Ti3P2Se3 (P-62m)

The formula and the starting structure were drawn at random, so another structure may well be more stable.

How was it computed?
Structure relaxed by PBE in the program VASP. Also run on that structure: r2SCAN (VASP). Relaxed separately: the machine-learned potential PET-OMAD-S.

Computing times, on virtual CPUs of a shared server
Method | k-points | One run
PBE (VASP) | 6×6×11 | 93 s on 1 CPU
r2SCAN (VASP) | 6×6×11 | 3.7 min on 1 CPU
PET-OMAD-S | n/a | under 1 s on 1 CPU
One run is the wall time to compute the 8-atom cell from scratch, at fixed geometry with those k-points, plus any analysis of its bands, orbitals and charges, which differs between methods.

A machine-learned potential finds that this structure, once disturbed, distorts and gains at least 169 meV per atom. The density of states is a broadened average over interpolated bands, and can be 20% or more from the value at the Fermi level itself. The formation energy's elemental references include orthorhombic P.

What does the calculation predict?
Formation energy (eV/atom): PBE gives −0.703, PET-OMAD-S gives −0.768
Volume per atom (Å³): PBE gives 18.32, PET-OMAD-S gives 17.42
Density of states at E_F (states/eV per atom): PBE gives 0.45, r2SCAN gives 0.35

It has no band gap in PBE, and the states at the Fermi level are mainly Ti d.

What is known of its stability?
At 0 K, PET-OMAD-S finds it unstable, with imaginary vibration at the zone centre (down to 51i cm⁻¹).

Where are the atoms?
data_Ti3P2Se3
_symmetry_space_group_name_H-M 'P-62m'
_symmetry_Int_Tables_number 189
_cell_length_a 7.116
_cell_length_b 7.116
_cell_length_c 3.342
_cell_angle_alpha 90
_cell_angle_beta 90
_cell_angle_gamma 120
loop_
_atom_site_label
_atom_site_fract_x
_atom_site_fract_y
_atom_site_fract_z
P1 0.3333 0.6667 0
Ti1 0 0.5977 0.5
Se1 0 0.2523 0.5